Relaxed structures: amorphous SiO2/HfO2 with an oxide layer of 75% La and 25% Gd

Each slab has the added oxide between SiO2 below and HfO2 above. Learned potentials melted, quenched and relaxed it. DFT then relaxed only its middle, for up to 12 steps.

A slab (Gd2Hf24La6O108Si24), relaxed in r2SCAN:
164
Lattice="10.5 0 0 0 10.5 0 0 0 29" pbc="T T F"
O 4.016 4.548 5.275
O 9.2 5.596 5.347
O 1.372 5.433 5.394
O 5.059 8.904 5.355
O 6.581 5.103 5.481
O 3.246 7.139 5.454
O 7.426 7.683 5.52
O 5.934 2.507 5.638
O 7.062 10.428 5.593
O 8.515 2.015 5.742
O 2.529 9.743 5.733
O 0.161 3.307 5.915
Si 5.436 4.038 5.946
Si 2.9 5.617 5.862
Si 7.759 6.128 5.929
O 0.315 0.647 6.044
Si 3.629 8.592 6.026
Si 6.535 8.962 6.021
Si 0.003 4.905 6.068
Si 7.073 1.446 6.172
Si 9.963 1.967 6.444
Si 1.467 10.311 6.817
O 2.956 5.472 7.487
O 7.894 6.068 7.54
O 0.84 8.974 7.536
O 5.168 4.098 7.561
O 10.377 5.223 7.667
O 3.792 8.636 7.662
O 6.391 8.9 7.66
O 7.075 1.338 7.791
O 2.117 0.875 7.891
O 5.305 6.587 8.021
O 9.82 1.981 8.064
Si 4.356 5.309 8.286
O 4.625 1.343 8.37
Si 5.158 8.145 8.403
Si 9.157 5.873 8.52
O 9.954 7.209 8.946
Si 6.062 1.575 9.025
Si 0.269 8.555 8.964
Si 3.197 1.127 9.064
O 9.652 9.628 9.388
Si 9.608 2.124 9.704
O 4.14 4.954 9.844
O 3.065 2.527 9.916
O 6.426 0.406 10.046
O 5.743 2.863 9.97
O 8.274 3.044 9.973
O 8.568 5.505 9.975
O 5.32 8.437 9.983
O 1.462 8.618 10.029
O 3.297 10.41 10.139
O 0.417 2.804 10.246
Si 4.32 3.454 10.471
Si 6.191 9.541 10.806
O 9.165 0.956 10.857
Si 9.156 9.847 10.904
Si 8.143 4.313 10.983
O 7.713 9.01 11.095
Si 2.254 9.571 11.092
O 6.81 4.605 11.812
O 1.484 0.169 12.004
La 1.499 2.961 12.146
O 4.129 3.407 12.067
O 9.94 9.058 12.101
O 9.289 4.334 12.192
O 5.5 9.849 12.219
O 2.631 8.491 12.26
O 1.723 5.133 12.354
La 8.613 7.375 13.145
Gd 3.033 6.412 13.307
Gd 5.775 3.598 13.527
Hf 1.008 9.219 13.605
Si 9.368 4.022 13.791
Si 5.833 9.452 13.759
O 5.266 7.886 13.864
O 10.401 2.834 14.028
O 7.416 9.257 14.043
O 5.031 5.465 14.322
O 7.88 3.714 14.472
O 9.667 5.428 14.617
O 2.108 7.943 14.735
O 9.958 8.264 14.684
O 1.246 0.161 14.822
O 5.145 10.471 14.756
Si 5.668 6.775 15.007
O 2.403 5.222 15.212
O 7.292 6.643 15.178
O 4.785 2.843 15.499
La 3.291 0.015 16.104
La 10.38 1.573 16.132
Hf 8.262 5.038 16.195
O 7.745 1.067 16.296
Hf 3.084 3.838 16.401
La 0.999 6.698 16.362
O 5.128 7.276 16.42
La 8.067 9.219 16.408
O 2.188 2.079 16.49
Hf 6.186 2.125 16.786
O 9.548 3.698 16.907
O 6.718 4.163 17.053
O 9.956 10.028 17.36
O 4.903 0.87 17.619
O 9.149 6.255 17.578
O 1.583 4.509 17.697
O 3.212 8.768 17.716
O 4.225 4.751 17.799
O 6.379 9.311 18.102
Hf 5.113 7.844 18.303
O 10.2 1.794 18.813
Hf 10.054 3.683 18.842
O 6.289 2.42 18.881
O 6.604 6.461 18.869
O 1.445 6.906 18.86
Hf 5.95 4.403 19.016
Hf 2.661 5.241 19.338
O 8.879 8.42 19.28
Hf 9.7 10.365 19.33
Hf 5.911 0.373 19.402
Hf 8.51 6.582 19.445
Hf 2.5 8.45 19.528
O 3.888 6.909 19.598
O 8.24 4.42 19.663
O 7.804 0.164 19.814
O 4.446 9.472 19.946
O 0.904 9.54 20.016
O 4.301 4.177 20.088
O 0.955 4.318 20.066
O 2.613 0.398 21.635
O 6.116 0.397 21.633
O 9.613 0.397 21.638
O 2.614 5.645 21.624
O 6.116 5.647 21.623
O 9.615 5.645 21.622
O 2.615 3.117 21.823
O 6.112 3.118 21.823
O 9.613 3.118 21.824
O 2.614 8.371 21.828
O 6.113 8.37 21.827
O 9.614 8.37 21.828
Hf 0.864 4.232 22.105
Hf 4.363 4.231 22.107
Hf 7.862 4.232 22.105
Hf 0.864 9.485 22.12
Hf 4.365 9.483 22.118
Hf 7.864 9.484 22.119
Hf 2.614 1.648 23.218
Hf 6.113 1.646 23.217
Hf 9.612 1.65 23.219
Hf 2.614 6.893 23.21
Hf 6.113 6.893 23.21
Hf 9.613 6.892 23.21
O 4.368 0.349 23.592
O 0.865 0.352 23.595
O 7.862 0.351 23.594
O 0.864 2.793 23.634
O 4.362 2.791 23.638
O 7.861 2.793 23.636
O 0.863 5.597 23.58
O 4.365 5.597 23.58
O 7.866 5.598 23.58
O 0.864 8.038 23.639
O 4.362 8.037 23.64
O 7.861 8.038 23.638

A slab (Gd2Hf24La6O108Si24), relaxed in r2SCAN:
164
Lattice="10.5 0 0 0 10.5 0 0 0 30" pbc="T T F"
O 6.726 3.791 5.39
O 4.233 2.712 5.46
O 1.91 1.123 5.849
O 9.252 4.657 5.886
Si 5.255 3.833 6.075
O 4.84 5.424 6.054
O 0.233 6.815 6.203
O 0.331 9.541 6.225
Si 3.357 1.663 6.376
Si 7.985 3.82 6.418
O 4.16 0.255 6.604
O 8.288 2.269 6.736
O 8.543 8.26 6.678
Si 10.364 5.351 6.841
Si 10.164 8.204 6.838
Si 1.011 0.326 6.951
O 1.026 4.237 6.984
O 6.202 9.382 7.078
O 4.175 7.852 7.21
Si 4.406 6.244 7.419
Si 4.647 9.438 7.457
O 10.489 1.35 7.656
O 2.946 2.609 7.657
O 5.408 3.419 7.672
Si 7.622 9.087 7.731
O 7.623 4.59 7.808
O 3.037 5.492 7.81
Si 8.918 1.454 7.974
Si 2.288 4.052 7.985
O 8.337 10.475 8.068
O 1.908 10.267 8.175
O 9.9 5.67 8.373
O 10.433 8.205 8.452
O 5.475 5.844 8.628
Si 6.268 4.406 8.661
O 4.267 9.809 8.998
O 7.386 8.302 9.117
O 8.599 2.178 9.372
Si 10.288 6.881 9.379
O 1.85 3.932 9.547
Si 2.826 10.26 9.509
O 6.664 3.937 10.125
O 1.21 6.801 10.14
O 3.242 1.07 10.355
O 5.943 1.583 10.406
Si 7.338 2.454 10.415
O 9.178 6.965 10.541
Si 7.708 7.728 10.608
O 2.039 9.341 10.597
Si 4.473 1.829 11.149
O 3.91 3.404 11.096
Si 2.202 3.668 11.132
Si 2.113 7.732 11.15
O 6.654 6.695 11.153
O 3.641 7.337 11.165
O 7.944 9.009 11.583
O 1.41 2.422 11.766
O 7.981 2.537 11.876
Gd 4.917 5.737 11.874
O 2.067 4.987 12.058
O 1.357 7.876 12.571
La 1.34 0.328 12.652
O 4.509 1.372 12.679
Si 8.565 9.121 13.092
Si 7.562 3.384 13.202
O 6.07 4.029 13.18
La 0.25 5.954 13.219
O 9.785 10.151 13.154
O 8.662 4.495 13.585
O 8.803 7.635 13.711
O 5.293 6.789 13.781
O 7.269 9.906 13.898
O 7.477 2.216 14.389
O 2.895 10.332 14.377
La 4.948 8.841 14.51
La 4.41 2.685 14.619
O 2.131 3.321 14.761
Si 7.206 0.674 14.927
La 7.224 6.064 14.944
O 1.16 5.795 15.507
O 5.715 0.702 15.58
Si 2.075 4.465 15.899
Si 2.441 10.131 15.925
O 8.381 0.613 16.004
O 0.883 9.791 16.04
O 6.262 4.162 16.158
O 3.673 4.619 16.234
O 6.446 7.949 16.169
O 9.063 4.896 16.53
O 3.425 8.92 16.462
O 2.805 1.067 16.687
Gd 8.168 2.956 16.832
O 9.326 7.818 17.006
Hf 9.692 9.949 17.082
O 1.282 4.009 17.286
Hf 10.392 6.167 17.259
O 10.239 1.544 17.528
Hf 5.052 4.492 17.762
Hf 1.565 2.124 17.901
Hf 6.996 8.03 18.078
O 4.526 6.295 18.234
O 1.655 6.87 18.178
O 7.948 9.822 18.265
La 4.866 0.608 18.413
O 6.487 2.854 18.363
Hf 3.449 7.956 18.366
O 3.743 3.032 18.474
O 7.192 6.036 18.566
O 5.311 8.842 18.703
O 2.849 9.916 18.839
O 10.467 9.651 18.875
O 10.016 5.862 19.312
O 1.986 1.613 19.776
Hf 8.219 6.062 20.217
Hf 1.368 6.447 20.187
O 7.856 8.062 20.178
Hf 1.417 9.827 20.25
Hf 8.77 9.915 20.206
O 7.672 1.013 20.326
O 2.738 7.897 20.309
Hf 6.759 2.749 20.368
O 2.152 4.63 20.389
Hf 3.303 3.037 20.484
O 4.904 1.413 20.617
O 8.106 4.166 20.639
O 5.086 4.122 20.699
O 0.126 8.059 20.837
O 10.359 0.566 20.861
O 1.283 2.711 22.385
O 6.533 2.713 22.384
O 1.28 6.201 22.386
O 6.532 6.203 22.386
O 1.279 9.702 22.383
O 6.528 9.707 22.381
O 4.005 2.704 22.585
O 9.254 2.705 22.579
O 4.003 6.201 22.586
O 9.253 6.204 22.582
O 4 9.699 22.579
O 9.252 9.705 22.573
Hf 5.114 0.951 22.866
Hf 10.366 0.955 22.865
Hf 5.12 4.453 22.873
Hf 10.369 4.454 22.869
Hf 5.115 7.951 22.869
Hf 10.366 7.954 22.866
Hf 2.53 2.701 23.972
Hf 7.781 2.703 23.969
Hf 2.529 6.199 23.974
Hf 7.781 6.204 23.971
Hf 2.528 9.697 23.97
Hf 7.78 9.703 23.965
O 1.232 0.955 24.339
O 6.484 0.957 24.338
O 1.236 4.454 24.347
O 6.487 4.457 24.348
O 1.232 7.951 24.341
O 6.484 7.958 24.34
O 3.673 0.946 24.392
O 8.925 0.951 24.39
O 3.679 4.449 24.398
O 8.928 4.452 24.392
O 3.674 7.951 24.396
O 8.925 7.957 24.391

A slab (Gd2Hf24La6O108Si24), relaxed in r2SCAN:
164
Lattice="10.5 0 0 0 10.5 0 0 0 30" pbc="T T F"
O 2.177 1.953 5.21
O 4.917 3.121 5.472
O 10.025 1.533 5.628
O 7.594 2.522 5.724
O 1.139 9.95 5.73
O 7.888 10.375 5.857
Si 1.027 1.058 5.988
Si 3.613 2.255 5.983
O 4.228 0.771 6.157
Si 8.544 1.323 6.273
Si 6.32 3.353 6.309
O 6.665 4.953 6.316
O 7.317 7.693 6.254
O 0.892 7.412 6.468
O 9.104 5.886 6.59
O 3.289 8.769 6.608
O 0.946 4.78 6.811
Si 1.653 8.799 6.777
Si 7.544 6.204 6.896
Si 7.343 9.203 6.857
Si 0.102 6.146 7.118
Si 4.272 9.977 7.126
O 5.803 9.532 7.249
O 3.107 3.1 7.283
O 1.308 1.248 7.594
O 6.145 2.661 7.787
Si 2.081 4.221 7.818
O 8.712 1.345 7.917
O 8.376 9.32 8.137
O 3.034 5.487 8.174
O 1.35 9.315 8.319
O 3.615 0.023 8.511
O 7.179 6.339 8.475
Si 2.012 0.276 8.705
O 10.498 6.438 8.698
Si 8.544 0.18 9.041
O 1.422 3.642 9.17
O 4.755 7.043 9.306
Si 6.022 2.571 9.385
Si 3.445 6.135 9.619
Si 6.315 6.96 9.707
O 9.836 10.457 9.94
O 7.239 0.41 10.042
O 2.228 7.158 10.009
O 7.269 3.257 10.053
O 1.852 0.807 10.175
O 4.763 2.321 10.227
Si 0.667 6.778 10.167
O 6.801 8.422 10.18
O 9.739 3.085 10.405
Si 0.674 3.783 10.576
O 3.615 5.039 10.766
O 6.472 5.966 10.928
O 10.476 8.046 10.937
O 0.565 5.354 10.997
Si 8.38 3.246 11.245
Si 6.997 9.663 11.198
Si 10.026 9.565 11.286
Si 1.658 1.132 11.736
O 1.386 2.805 11.723
O 8.513 9.485 11.934
O 8.404 4.666 12.006
O 0.526 0 12.194
O 8.156 2.103 12.345
La 3.951 3.444 12.282
Si 7.057 5.534 12.364
O 5.98 9.736 12.411
O 2.974 1.02 12.62
O 5.955 4.476 12.944
O 7.4 6.718 13.354
O 2.181 7.663 13.75
La 3.646 9.375 13.765
Hf 8.032 2.436 14.316
La 7.573 8.78 14.364
O 3.227 4.507 14.489
O 4.622 7.201 14.646
O 6.043 2.483 14.981
O 8.012 4.288 15.05
O 7.776 0.624 15.137
Hf 2.686 6.38 15.09
O 9.71 7.755 15.129
O 9.814 2.177 15.23
La 5.742 4.85 15.304
O 2.653 0.495 15.526
O 5.524 9.683 15.607
Gd 9.133 5.792 16.019
O 6.953 7.003 16.141
O 1.04 5.581 16.257
O 3.038 8.522 16.286
Hf 6.002 1.031 16.444
La 2.28 2.771 16.395
O 0.602 9.714 16.43
Hf 5.184 7.873 16.505
Si 9.965 8.547 16.51
Si 2.245 9.898 16.64
Hf 9.357 0.941 16.73
O 4.095 6.001 16.703
O 8.651 9.447 16.733
O 4.351 2.019 17.169
O 7.69 1.791 17.48
O 0.508 1.756 17.629
O 10.207 7.502 17.729
O 9.302 5.051 18.186
O 2.398 10.397 18.186
O 5.963 0.086 18.299
O 5.973 4.681 18.32
Hf 0.916 5.734 18.336
O 2.471 4.442 18.379
O 2.434 7.049 18.53
O 5.323 7.45 18.474
Hf 4.173 5.56 18.636
O 9.361 0.149 18.966
Gd 4.167 1.023 19.281
Hf 7.709 4.398 19.262
Hf 0.771 0.781 19.418
Hf 7.509 0.923 19.473
O 8.856 2.693 19.732
O 6.016 2.34 19.832
O 2.24 2.069 19.864
La 9.274 8.252 19.952
O 0.911 9.349 20.146
Hf 2.378 8.047 20.23
O 7.238 9.389 20.236
O 7.531 6.254 20.285
O 0.644 6.457 20.318
Hf 5.675 8.189 20.266
O 4.019 9.261 20.308
O 4.075 6.53 20.46
O 4.038 3.96 21.205
O 0.552 3.876 21.338
O 7.512 3.951 21.334
O 0.36 1.308 21.473
O 7.611 1.327 21.555
O 4.111 1.459 21.59
Hf 2.318 2.909 21.718
Hf 5.731 2.895 21.777
Hf 9.318 2.879 21.752
O 2.277 7.322 22.137
O 5.779 7.321 22.131
O 9.291 7.318 22.136
Hf 0.549 5.784 22.335
Hf 4.049 5.788 22.334
Hf 7.553 5.785 22.334
O 2.298 4.799 22.832
O 5.799 4.801 22.831
O 9.297 4.795 22.841
O 2.282 9.892 22.814
O 5.787 9.894 22.802
O 9.282 9.888 22.816
Hf 0.527 0.491 23.361
Hf 4.029 0.493 23.351
Hf 7.53 0.493 23.362
O 2.287 1.829 23.516
O 5.786 1.829 23.518
O 9.289 1.825 23.534
Hf 2.284 8.224 23.942
Hf 5.785 8.229 23.937
Hf 9.288 8.221 23.944
O 0.539 6.97 24.081
O 4.038 6.974 24.075
O 7.538 6.976 24.072
O 0.534 9.411 24.662
O 4.04 9.415 24.654
O 7.528 9.414 24.662

A slab (Gd2Hf24La6O108Si24), relaxed in r2SCAN:
164
Lattice="10.5 0 0 0 10.5 0 0 0 29" pbc="T T F"
O 7.251 0.693 5.029
O 4.544 0.043 5.113
O 0.292 7.362 5.06
O 9.718 9.804 5.145
O 1.915 9.595 5.185
O 3.735 7.748 5.254
O 5.562 2.706 5.503
O 0.119 4.393 5.478
Si 0.486 8.895 5.629
Si 3.477 9.357 5.635
Si 5.759 1.071 5.666
Si 8.717 0.44 5.761
O 9.642 1.796 5.759
O 4.323 5.068 5.759
Si 0.344 5.976 5.956
Si 3.5 6.407 6.216
Si 5.507 4.121 6.375
O 1.92 6.02 6.434
Si 10.071 3.192 6.472
O 6.832 5.11 6.506
O 9.479 6.137 6.886
O 8.721 3.647 7.237
O 8.28 10.356 7.232
O 5.866 0.78 7.262
O 0.529 8.757 7.264
O 3.595 9.379 7.263
Si 8.234 5.179 7.373
O 4.152 6.838 7.643
O 6.113 8.684 7.649
O 0.654 3.058 7.688
O 5.189 3.599 7.883
Si 6.819 10.139 7.916
Si 4.563 8.34 8.067
O 0.574 0.648 8.26
O 2.906 2.213 8.471
Si 0.458 9.596 8.636
Si 1.297 2.04 8.754
O 7.932 5.35 8.947
Si 4.242 2.918 9.038
O 6.962 0.053 9.506
O 1.802 9.221 9.471
O 9.709 9.184 9.552
O 5.13 1.746 9.697
O 7.686 2.71 9.739
O 4.299 8.483 9.671
Si 6.63 1.558 10.175
Si 7.949 4.319 10.212
O 0.915 2.321 10.272
O 3.917 3.866 10.332
O 2.248 6.71 10.307
Si 2.752 8.215 10.312
O 9.353 4.239 10.972
Si 9.348 8.779 11.12
O 6.73 4.699 11.168
O 8.268 7.618 11.201
La 0.8 5.415 11.5
La 6.273 8.905 11.638
La 9.687 1.716 11.672
O 6.708 1.525 11.79
O 0.285 8.353 11.831
O 2.838 8.828 11.829
O 8.745 10.11 11.807
Si 3.803 3.639 11.954
O 5.489 6.931 12.01
O 2.293 3.876 12.449
Si 6.094 5.527 12.426
O 4.185 2.1 12.459
Si 1.458 9.182 12.62
O 1.111 0.23 12.726
O 4.809 4.56 12.833
Si 5.596 1.363 13.072
O 5.344 10.298 13.151
O 0.181 6.285 13.592
O 10.203 2.59 13.68
O 7.026 5.5 13.738
La 2.131 1.899 14.081
O 1.6 8.507 14.152
O 6.06 2.128 14.38
Si 1.188 6.927 14.665
O 2.461 6.008 14.988
Si 9.87 2.966 15.253
La 8.787 5.875 15.275
O 8.382 3.559 15.516
La 5.731 4.158 15.494
O 2.862 0.433 15.59
O 3.477 3.195 15.622
O 0.427 4.22 15.556
O 0.392 7.372 16.029
O 10.41 1.717 16.129
Hf 2.047 9.294 16.208
Hf 2.263 4.544 16.356
O 3.57 8.21 16.369
O 6.891 6.052 16.514
O 4.206 5.18 17.45
Gd 7.177 1.328 17.724
O 5.334 0.068 17.847
O 1.68 0.248 17.838
Gd 3.647 1.594 17.778
O 1.743 3.06 17.768
O 9.104 0.213 17.895
O 5.691 3.02 17.863
O 9.149 5.57 17.899
O 8.858 8.069 17.872
O 1.753 5.719 17.966
O 1.739 8.255 18.006
Hf 3.547 7.114 18.085
Hf 0.045 1.68 18.229
Hf 7.287 6.867 18.269
Hf 0.095 7.051 18.297
O 5.461 7.657 18.25
O 8.732 2.775 18.355
Hf 5.063 4.386 19.235
Hf 1.897 4.279 19.508
Hf 9.066 4.335 19.471
Hf 5.397 9.434 19.477
Hf 8.867 9.536 19.484
O 3.589 3.159 19.571
O 3.576 8.431 19.649
Hf 1.887 9.64 19.552
O 0.23 3.167 19.747
O 7.066 5.319 19.666
O 7.135 0.446 19.844
O 0.074 8.417 19.78
O 7.207 8.373 19.779
O 3.553 0.422 19.876
O 0.151 0.48 19.946
O 0.148 5.717 19.942
O 3.593 5.732 19.895
O 1.873 4.546 21.569
O 5.372 4.544 21.567
O 8.87 4.546 21.57
O 1.874 9.797 21.566
O 5.371 9.793 21.568
O 8.87 9.796 21.565
O 1.873 1.823 21.762
O 5.372 1.82 21.762
O 8.871 1.822 21.761
O 1.871 7.071 21.76
O 5.372 7.069 21.762
O 8.871 7.071 21.761
Hf 0.122 0.708 22.049
Hf 3.621 0.706 22.053
Hf 7.121 0.706 22.052
Hf 0.121 5.957 22.053
Hf 3.62 5.955 22.05
Hf 7.12 5.955 22.053
Hf 1.873 8.541 23.149
Hf 8.872 8.542 23.149
Hf 1.873 3.291 23.153
Hf 5.372 3.29 23.151
Hf 8.872 3.291 23.152
Hf 5.372 8.539 23.151
O 0.121 4.585 23.526
O 3.622 4.582 23.524
O 7.119 4.582 23.525
O 0.121 9.835 23.518
O 3.621 9.832 23.525
O 7.122 9.832 23.524
O 0.122 2.143 23.577
O 3.622 2.141 23.579
O 7.122 2.141 23.578
O 0.122 7.394 23.577
O 3.621 7.391 23.575
O 7.122 7.391 23.578

A slab (Gd2Hf24La6O108Si24), relaxed in r2SCAN:
164
Lattice="10.5 0 0 0 10.5 0 0 0 29" pbc="T T F"
O 6.674 5.241 5.037
O 9.338 4.465 5.177
O 5.724 2.921 5.281
O 8.583 6.984 5.266
O 5.652 0.36 5.41
O 3.814 4.537 5.492
O 0.122 8.522 5.508
O 7.84 9.416 5.505
O 0.932 2.723 5.553
Si 5.435 4.437 5.735
Si 8.158 5.497 5.666
O 5.369 8.294 5.657
O 1.144 0.239 5.751
O 3.397 1.702 5.844
O 3.029 6.829 5.873
Si 9.041 8.372 5.922
Si 5.002 1.686 6.027
Si 0.051 3.935 6.131
Si 6.322 9.556 6.071
Si 1.845 1.586 6.254
O 1.177 5.092 6.353
O 2.973 9.179 6.398
Si 1.333 9.261 6.355
Si 2.759 5.348 6.454
Si 4.019 7.942 6.489
O 5.596 4.886 7.298
O 8.157 5.403 7.294
O 9.838 3.473 7.526
O 8.956 8.503 7.544
O 5.412 1.902 7.572
O 6.14 9.698 7.688
O 1.737 1.59 7.873
O 4.577 7.365 7.925
O 0.969 8.95 7.912
O 3.217 5.222 8.037
Si 8.679 4.283 8.344
Si 4.744 5.787 8.351
O 9.903 0.354 8.606
Si 9.995 9.21 8.557
O 7.448 3.324 8.802
Si 6.225 2.274 8.916
Si 0.759 1.126 9.107
Si 6.223 9.973 9.285
O 6.951 0.919 9.445
O 9.4 5.006 9.661
O 5.038 2.858 9.847
O 5.116 5.537 9.859
O 9.896 8.544 9.969
O 7.036 8.756 10.002
O 1.653 0.14 10.063
O 0.104 2.195 10.148
O 4.876 10.188 10.194
Si 4.998 4.173 10.79
Si 9.998 5.24 11.164
O 6.459 4.123 11.486
Si 10.054 8.288 11.529
O 0.599 4.105 11.646
O 0.074 6.725 11.556
Si 7.045 8.286 11.564
Si 0.22 2.463 11.749
Si 1.77 10.442 11.667
O 3.784 4.298 11.791
O 6.771 6.72 11.78
Si 4.793 10.272 11.848
O 8.564 8.53 12.145
O 3.203 9.883 12.127
O 8.772 5.046 12.208
O 0.621 9.353 12.162
O 1.448 1.458 12.291
Si 7.155 5.268 12.341
O 5.86 9.084 12.326
O 5.153 1.026 12.756
O 9.582 2.302 12.862
La 2.521 4.277 13.638
O 6.938 4.938 13.879
Gd 8.94 3.846 14.405
O 0.374 4.903 14.488
O 5.797 7.415 14.894
O 9.26 8.37 14.916
O 3.375 5.927 14.98
La 5.359 1.135 15.099
O 3.89 3.056 15.193
La 9.925 0.272 15.437
Hf 3.881 7.871 15.405
O 1.963 8.428 15.375
La 0.291 6.867 15.714
Hf 7.458 8.029 15.724
O 4.283 9.785 15.663
O 6.943 2.901 15.849
La 5.55 4.853 15.767
O 9.459 2.464 15.978
O 7.928 6.12 16.201
O 7.533 10.049 16.16
O 1.293 0.784 16.57
La 2.448 2.778 17.164
Hf 8.098 2.697 17.521
O 3.934 7.636 17.489
Gd 2.54 9.724 17.459
O 1.248 4.829 17.609
O 3.941 1.037 17.672
O 6.648 8.007 17.706
O 9.204 0.803 17.824
O 3.955 4.749 17.763
O 1.283 7.723 17.798
O 9.111 8.014 17.841
O 9.137 4.501 17.88
O 6.659 4.262 18.13
Hf 7.746 9.859 18.247
O 6.731 1.293 18.322
Hf 7.863 6.139 18.256
Hf 2.491 6.203 18.312
O 1.082 2.641 19.179
O 1.006 9.849 19.223
Hf 5.012 0.872 19.318
Hf 0.012 4.418 19.327
Hf 5.176 7.999 19.266
Hf 10.422 1.014 19.41
Hf 5.122 4.579 19.368
Hf 10.484 8.033 19.353
O 6.309 6.309 19.557
O 6.27 9.67 19.576
O 3.81 9.63 19.671
O 9.069 2.712 19.782
O 4.248 2.752 19.785
O 1.123 6.186 19.785
O 3.841 6.278 19.841
O 9.118 6.251 19.819
O 9.039 9.712 19.86
O 4.989 4.473 21.448
O 4.994 0.969 21.453
O 10.246 0.978 21.457
O 10.24 4.487 21.454
O 4.996 7.968 21.456
O 10.248 7.992 21.465
O 2.465 0.976 21.65
O 2.459 4.476 21.641
O 7.712 4.482 21.648
O 7.715 0.977 21.653
O 2.466 7.979 21.653
O 7.718 7.981 21.66
Hf 3.576 2.727 21.93
Hf 8.825 2.731 21.934
Hf 3.579 6.225 21.931
Hf 8.83 6.231 21.944
Hf 3.581 9.726 21.936
Hf 8.834 9.731 21.948
Hf 0.992 0.98 23.042
Hf 6.241 0.974 23.041
Hf 0.991 4.479 23.038
Hf 6.237 4.475 23.036
Hf 0.997 7.981 23.048
Hf 6.242 7.973 23.044
O 4.94 2.726 23.407
O 10.191 2.738 23.408
O 4.944 6.218 23.41
O 10.199 6.235 23.418
O 4.946 9.722 23.414
O 10.197 9.739 23.429
O 2.135 2.73 23.46
O 7.382 2.727 23.459
O 2.141 6.225 23.459
O 7.387 6.224 23.469
O 2.141 9.731 23.465
O 7.387 9.727 23.471

A slab (Gd2Hf24La6O108Si24), relaxed in r2SCAN:
164
Lattice="10.5 0 0 0 10.5 0 0 0 30" pbc="T T F"
O 9.456 5.36 5.49
O 6.75 5.894 5.512
O 4.896 7.964 5.486
O 4.37 0.25 5.787
O 0.571 7.324 5.787
O 1.628 4.806 5.873
O 4.18 5.397 5.944
O 2.514 9.02 5.888
Si 5.356 6.507 6.105
O 3.513 2.834 6.232
Si 0.357 5.767 6.226
Si 4.083 9.208 6.211
O 0.042 10.028 6.241
O 6.089 2.103 6.253
Si 8.049 5.33 6.317
Si 1.043 8.726 6.447
Si 3.06 4.377 6.545
Si 4.574 1.642 6.605
O 7.927 3.803 6.826
O 8.487 1.21 7.022
Si 7.349 2.369 7.234
Si 9.803 0.37 7.445
O 8.207 6.273 7.638
O 5.62 6.753 7.688
O 0.142 5.611 7.847
O 4.476 9.098 7.791
O 1.114 8.47 8.039
O 0.369 1.413 8.149
O 4.504 1.344 8.209
O 2.906 4.525 8.169
Si 4.758 7.742 8.625
O 9.441 9.755 8.573
O 6.78 2.412 8.77
Si 9.351 6.058 8.752
O 3.315 7.041 8.792
Si 0.017 8.71 9.197
Si 5.615 1.396 9.362
Si 3.002 5.559 9.396
O 9.699 7.392 9.59
Si 0.801 1.993 9.693
O 10.454 3.356 9.809
O 6.357 0.102 9.878
O 8.704 5.108 9.866
O 2.351 2.419 10.113
O 4.088 4.634 10.177
O 5.302 7.779 10.154
O 0.973 9.13 10.406
O 1.793 5.775 10.482
O 4.942 2.154 10.633
Si 3.689 3.162 10.78
Si 9.451 4.082 10.842
O 0.172 1.042 10.863
La 7.816 0.862 11.437
O 8.459 3.181 11.699
Si 4.713 7.74 11.689
O 3.236 8.441 11.669
Si 1.681 8.785 11.81
O 10.344 4.936 11.964
Si 1.168 5.892 11.985
O 4.48 6.248 12.304
O 0.829 7.46 12.344
O 3.656 3.55 12.354
Si 0.162 0.552 12.489
O 9.393 9.996 12.542
O 5.781 8.578 12.559
O 1.475 10.092 12.742
O 6.405 0.63 13.18
Si 3.761 5.016 13.158
O 2.138 5.442 13.209
O 10.388 1.833 13.369
Si 5.981 9.665 13.788
Gd 9.253 3.704 13.96
La 9.238 8.188 14.343
O 4.413 4.704 14.547
O 9.437 5.921 14.513
O 4.627 9.876 14.631
La 5.188 2.413 14.715
O 7.117 9.078 14.8
O 2.833 2.199 14.867
O 7.32 3.605 14.893
O 0.692 8.224 15.52
O 0.649 0.667 16.015
Si 2.063 1.538 16.059
La 0.795 5.745 16.121
O 9.921 3.823 16.189
Gd 7.89 5.078 16.551
O 5.938 1.277 16.67
La 5.167 9.411 16.737
O 2.989 0.332 16.794
Hf 1.427 9.375 16.936
O 6.399 6.768 16.978
O 9.526 6.646 17.129
O 1.851 2.599 17.34
O 2.953 8.04 17.276
La 9.825 2.024 17.77
O 7.68 3.249 18.146
Hf 6.309 1.806 18.541
O 0.559 8.483 18.511
O 4.541 2.926 18.639
O 1.168 0.43 18.697
O 7.968 0.56 18.662
O 1.216 5.834 18.71
O 4.581 0.377 18.782
Hf 2.917 1.666 18.837
O 4.445 5.659 18.784
O 8.029 5.635 18.878
Hf 6.28 6.768 18.889
Hf 2.944 7.022 19.042
Hf 9.577 7.1 19.109
O 4.902 8.192 19.223
O 7.746 8.195 19.2
O 9.931 3.381 19.785
O 2.557 3.229 20.126
Hf 4.539 4.246 20.223
Hf 8.034 4.177 20.209
Hf 1.028 4.538 20.298
O 2.628 8.53 20.32
Hf 0.89 9.712 20.279
Hf 8.167 9.887 20.28
O 6.348 3.09 20.377
Hf 4.396 9.739 20.378
O 9.776 8.527 20.588
O 2.81 0.55 20.724
O 6.232 5.638 20.719
O 9.818 5.767 20.737
O 6.277 0.122 20.761
O 9.802 0.531 20.775
O 2.809 5.726 20.78
O 1.03 4.55 22.392
O 8.031 4.547 22.395
O 4.537 4.55 22.394
O 1.03 9.799 22.391
O 4.54 9.799 22.393
O 8.031 9.798 22.396
O 1.03 1.823 22.584
O 4.533 1.824 22.586
O 8.03 1.822 22.592
O 1.032 7.074 22.584
O 4.535 7.074 22.587
O 8.033 7.073 22.589
Hf 2.782 0.71 22.875
Hf 6.281 0.707 22.881
Hf 9.78 0.708 22.878
Hf 2.783 5.96 22.875
Hf 6.283 5.957 22.879
Hf 9.781 5.959 22.877
Hf 1.031 3.294 23.973
Hf 4.532 3.294 23.976
Hf 8.031 3.293 23.979
Hf 1.034 8.544 23.974
Hf 4.536 8.544 23.976
Hf 8.034 8.543 23.978
O 2.781 4.586 24.345
O 9.78 4.586 24.35
O 2.783 9.836 24.344
O 2.78 2.146 24.399
O 6.279 2.143 24.406
O 9.782 2.145 24.403
O 6.281 4.584 24.352
O 2.783 7.396 24.401
O 6.284 7.393 24.405
O 9.785 7.395 24.401
O 6.282 9.834 24.354
O 9.782 9.836 24.351
